Relaxed structures from a DFT study of C2H6 adsorbed on Si(110), with one H on each top Si atom

They can include metastable forms and reference structures, such as a clean host or a free molecule. Learned potentials proposed many of the starting structures, and made any amorphous part.

A slab (C2H30Si60), relaxed in r2SCAN+rVV10 with the first 24 atoms held:
92
Lattice="11.531 0 0 0 10.8715 0 0 0 31" pbc="T T F"
H 0 0.874 5
H 3.844 0.874 5
H 7.687 0.874 5
H 1.922 3.203 5
H 5.766 3.203 5
H 9.609 3.203 5
H 0 6.309 5
H 3.844 6.309 5
H 7.687 6.309 5
H 1.922 8.639 5
H 5.766 8.639 5
H 9.609 8.639 5
Si 0 0 6.214
Si 3.844 0 6.214
Si 7.687 0 6.214
Si 1.922 4.077 6.214
Si 5.766 4.077 6.214
Si 9.609 4.077 6.214
Si 0 5.436 6.214
Si 3.844 5.436 6.214
Si 7.687 5.436 6.214
Si 1.922 9.513 6.214
Si 5.766 9.513 6.214
Si 9.609 9.513 6.214
Si 0 1.359 8.129
Si 3.844 1.359 8.129
Si 7.688 1.359 8.129
Si 1.922 2.717 8.128
Si 5.766 2.717 8.127
Si 9.61 2.718 8.129
Si 0 6.795 8.129
Si 3.844 6.796 8.127
Si 7.688 6.796 8.128
Si 1.922 8.154 8.129
Si 5.766 8.154 8.129
Si 9.61 8.154 8.129
Si 0.001 0 10.048
Si 3.845 0.001 10.049
Si 7.687 0 10.049
Si 1.922 4.077 10.047
Si 5.766 4.078 10.044
Si 9.61 4.077 10.048
Si 0.001 5.436 10.048
Si 3.844 5.435 10.044
Si 7.688 5.436 10.047
Si 1.923 9.513 10.049
Si 5.766 9.512 10.049
Si 9.61 9.513 10.048
Si 0.001 1.359 11.968
Si 3.846 1.361 11.968
Si 7.686 1.361 11.969
Si 1.923 2.719 11.967
Si 5.766 2.723 11.966
Si 9.61 2.718 11.968
Si 0.001 6.795 11.968
Si 3.845 6.79 11.966
Si 7.688 6.794 11.966
Si 1.924 8.152 11.969
Si 5.765 8.152 11.968
Si 9.61 8.154 11.968
Si 1.921 4.084 13.879
Si 5.769 4.087 13.879
Si 9.611 4.085 13.879
Si 0.001 5.428 13.879
Si 3.843 5.426 13.88
Si 7.691 5.43 13.879
Si 1.924 9.521 13.879
Si 5.766 9.52 13.879
Si 9.61 9.521 13.878
Si 0.001 10.863 13.878
Si 3.845 10.865 13.879
Si 7.687 10.863 13.879
H 0.001 0.865 15.092
H 3.846 0.868 15.093
H 7.686 0.864 15.093
H 1.916 3.205 15.089
H 5.778 3.195 15.078
H 9.61 3.212 15.093
H 0.002 6.301 15.093
H 3.835 6.318 15.078
H 7.697 6.309 15.088
H 1.924 8.649 15.093
H 5.765 8.645 15.093
H 9.609 8.648 15.092
H 3.987 3.798 16.739
H 5.651 5.718 16.731
H 6.305 4.326 17.589
C 4.134 4.437 17.613
C 5.514 5.079 17.606
H 3.344 5.19 17.605
H 3.989 3.815 18.498
H 5.668 5.7 18.49

A slab (C2H30Si60), relaxed in r2SCAN+rVV10 with the first 24 atoms held:
92
Lattice="11.531 0 0 0 10.8715 0 0 0 31" pbc="T T F"
H 0 0.874 5
H 3.844 0.874 5
H 7.687 0.874 5
H 1.922 3.203 5
H 5.766 3.203 5
H 9.609 3.203 5
H 0 6.309 5
H 3.844 6.309 5
H 7.687 6.309 5
H 1.922 8.639 5
H 5.766 8.639 5
H 9.609 8.639 5
Si 0 0 6.214
Si 3.844 0 6.214
Si 7.687 0 6.214
Si 1.922 4.077 6.214
Si 5.766 4.077 6.214
Si 9.609 4.077 6.214
Si 0 5.436 6.214
Si 3.844 5.436 6.214
Si 7.687 5.436 6.214
Si 1.922 9.513 6.214
Si 5.766 9.513 6.214
Si 9.609 9.513 6.214
Si 0 1.359 8.129
Si 3.844 1.359 8.129
Si 7.688 1.359 8.129
Si 1.922 2.718 8.128
Si 5.766 2.717 8.128
Si 9.609 2.718 8.129
Si 0 6.795 8.129
Si 3.844 6.796 8.127
Si 7.688 6.796 8.128
Si 1.922 8.154 8.129
Si 5.766 8.154 8.129
Si 9.609 8.154 8.129
Si 0 0 10.048
Si 3.844 0.001 10.049
Si 7.687 0.001 10.049
Si 1.922 4.077 10.047
Si 5.766 4.078 10.045
Si 9.61 4.077 10.048
Si 0 5.436 10.048
Si 3.844 5.435 10.044
Si 7.688 5.436 10.046
Si 1.923 9.513 10.049
Si 5.766 9.513 10.049
Si 9.609 9.514 10.048
Si 0.001 1.359 11.968
Si 3.845 1.361 11.969
Si 7.686 1.361 11.969
Si 1.922 2.719 11.967
Si 5.766 2.724 11.967
Si 9.609 2.718 11.969
Si 0.001 6.795 11.968
Si 3.844 6.791 11.964
Si 7.688 6.795 11.966
Si 1.923 8.153 11.968
Si 5.765 8.152 11.968
Si 9.61 8.154 11.967
Si 1.921 4.085 13.879
Si 5.768 4.09 13.881
Si 9.61 4.085 13.879
Si 0 5.428 13.879
Si 3.841 5.429 13.878
Si 7.691 5.431 13.879
Si 1.923 9.521 13.879
Si 5.765 9.519 13.879
Si 9.609 9.521 13.878
Si 0.001 10.863 13.878
Si 3.845 10.865 13.88
Si 7.686 10.863 13.879
H 0.001 0.865 15.092
H 3.845 0.867 15.094
H 7.686 0.864 15.093
H 1.918 3.207 15.089
H 5.774 3.2 15.081
H 9.609 3.212 15.093
H 0.001 6.302 15.093
H 3.831 6.323 15.075
H 7.699 6.311 15.087
H 1.924 8.649 15.093
H 5.765 8.645 15.093
H 9.609 8.648 15.092
H 5.655 5.813 16.715
H 3.986 3.897 16.756
H 6.324 4.415 17.552
C 4.156 4.533 17.629
C 5.537 5.171 17.591
H 3.368 5.288 17.642
H 4.03 3.908 18.515
H 5.714 5.788 18.474

A slab (C2H30Si60), relaxed in r2SCAN+rVV10 with the first 24 atoms held:
92
Lattice="11.531 0 0 0 10.8715 0 0 0 31" pbc="T T F"
H 0 0.874 5
H 3.844 0.874 5
H 7.687 0.874 5
H 1.922 3.203 5
H 5.766 3.203 5
H 9.609 3.203 5
H 0 6.309 5
H 3.844 6.309 5
H 7.687 6.309 5
H 1.922 8.639 5
H 5.766 8.639 5
H 9.609 8.639 5
Si 0 0 6.214
Si 3.844 0 6.214
Si 7.687 0 6.214
Si 1.922 4.077 6.214
Si 5.766 4.077 6.214
Si 9.609 4.077 6.214
Si 0 5.436 6.214
Si 3.844 5.436 6.214
Si 7.687 5.436 6.214
Si 1.922 9.513 6.214
Si 5.766 9.513 6.214
Si 9.609 9.513 6.214
Si 0 1.36 8.128
Si 3.844 1.359 8.128
Si 7.687 1.359 8.129
Si 1.922 2.718 8.128
Si 5.766 2.718 8.128
Si 9.609 2.718 8.129
Si 0 6.795 8.129
Si 3.844 6.795 8.129
Si 7.687 6.795 8.127
Si 1.922 8.154 8.129
Si 5.766 8.154 8.129
Si 9.609 8.154 8.127
Si 0 0.002 10.048
Si 3.843 0.001 10.047
Si 7.688 0.001 10.05
Si 1.922 4.077 10.047
Si 5.766 4.075 10.048
Si 9.609 4.076 10.05
Si 0 5.435 10.047
Si 3.844 5.435 10.048
Si 7.687 5.435 10.045
Si 1.921 9.514 10.048
Si 5.765 9.514 10.047
Si 9.609 9.514 10.045
Si -0.001 1.362 11.968
Si 3.843 1.359 11.968
Si 7.689 1.356 11.974
Si 1.922 2.719 11.968
Si 5.766 2.716 11.969
Si 9.608 2.721 11.974
Si 0 6.795 11.965
Si 3.844 6.795 11.967
Si 7.687 6.796 11.961
Si 1.922 8.154 11.967
Si 5.765 8.154 11.965
Si 9.61 8.153 11.961
Si 1.921 4.087 13.878
Si 5.765 4.086 13.877
Si 9.607 4.094 13.884
Si 0.002 5.433 13.879
Si 3.844 5.428 13.878
Si 7.683 5.433 13.873
Si 1.922 9.521 13.878
Si 5.764 9.516 13.879
Si 9.614 9.516 13.873
Si 0.001 10.864 13.876
Si 3.844 10.862 13.878
Si 7.689 10.855 13.884
H 3.845 0.864 15.091
H 7.691 0.855 15.1
H 11.528 0.863 15.092
H 1.921 3.213 15.091
H 5.769 3.215 15.092
H 9.605 3.222 15.099
H 0.01 6.312 15.088
H 3.845 6.302 15.092
H 7.667 6.319 15.076
H 1.92 8.648 15.092
H 5.755 8.637 15.088
H 9.63 8.631 15.076
H 9.457 6.534 16.758
H 7.829 8.474 16.751
H 7.142 7.098 17.606
C 9.314 7.162 17.64
C 7.949 7.834 17.627
H 10.121 7.897 17.649
H 9.437 6.526 18.519
H 7.803 8.457 18.512

A slab (C2H30Si60), relaxed in r2SCAN+rVV10 with the first 24 atoms held:
92
Lattice="11.531 0 0 0 10.8715 0 0 0 31" pbc="T T F"
H 0 0.874 5
H 3.844 0.874 5
H 7.687 0.874 5
H 1.922 3.203 5
H 5.766 3.203 5
H 9.609 3.203 5
H 0 6.309 5
H 3.844 6.309 5
H 7.687 6.309 5
H 1.922 8.639 5
H 5.766 8.639 5
H 9.609 8.639 5
Si 0 0 6.214
Si 3.844 0 6.214
Si 7.687 0 6.214
Si 1.922 4.077 6.214
Si 5.766 4.077 6.214
Si 9.609 4.077 6.214
Si 0 5.436 6.214
Si 3.844 5.436 6.214
Si 7.687 5.436 6.214
Si 1.922 9.513 6.214
Si 5.766 9.513 6.214
Si 9.609 9.513 6.214
Si 0 1.359 8.127
Si 3.844 1.359 8.129
Si 7.688 1.359 8.129
Si 1.922 2.718 8.129
Si 5.766 2.718 8.129
Si 9.609 2.718 8.128
Si 0 6.795 8.13
Si 3.844 6.795 8.128
Si 7.687 6.795 8.129
Si 1.922 8.153 8.129
Si 5.766 8.154 8.128
Si 9.609 8.154 8.13
Si 0 -0.001 10.045
Si 3.843 -0.001 10.048
Si 1.922 4.079 10.047
Si 5.766 4.078 10.048
Si 9.609 4.078 10.045
Si 3.844 5.436 10.047
Si 7.688 5.438 10.049
Si 1.921 9.511 10.049
Si 5.766 9.512 10.047
Si 7.688 10.87 10.047
Si -0.001 5.437 10.05
Si 9.61 9.512 10.05
Si 0.001 1.36 11.962
Si 3.844 1.359 11.967
Si 7.687 1.359 11.965
Si 1.922 2.718 11.965
Si 5.766 2.719 11.967
Si 9.609 2.718 11.962
Si 3.844 6.795 11.967
Si 7.689 6.797 11.969
Si 11.53 6.792 11.975
Si 1.921 8.152 11.969
Si 5.766 8.154 11.967
Si 9.611 8.158 11.976
Si 1.925 4.082 13.877
Si 5.766 4.085 13.878
Si 9.606 4.079 13.875
Si -0.001 5.419 13.886
Si 3.844 5.427 13.877
Si 7.688 5.427 13.878
Si 1.922 9.522 13.877
Si 5.765 9.521 13.877
Si 9.611 9.53 13.887
Si 0.004 10.87 13.874
Si 3.844 10.864 13.878
Si 7.684 10.867 13.877
H 0.018 0.883 15.078
H 3.843 0.866 15.092
H 7.671 0.876 15.086
H 1.936 3.203 15.086
H 5.766 3.211 15.092
H 9.594 3.195 15.079
H 3.843 6.301 15.091
H 7.691 6.298 15.093
H 11.529 6.291 15.101
H 5.767 8.649 15.091
H 1.919 8.651 15.093
H 9.612 8.658 15.101
H 9.487 1.371 16.773
H 0.127 2.664 16.799
H 10.717 0.477 17.66
C 10.123 1.392 17.662
C 11.01 2.629 17.677
H 10.415 3.545 17.681
H 9.469 1.36 18.535
H 0.12 2.648 18.56
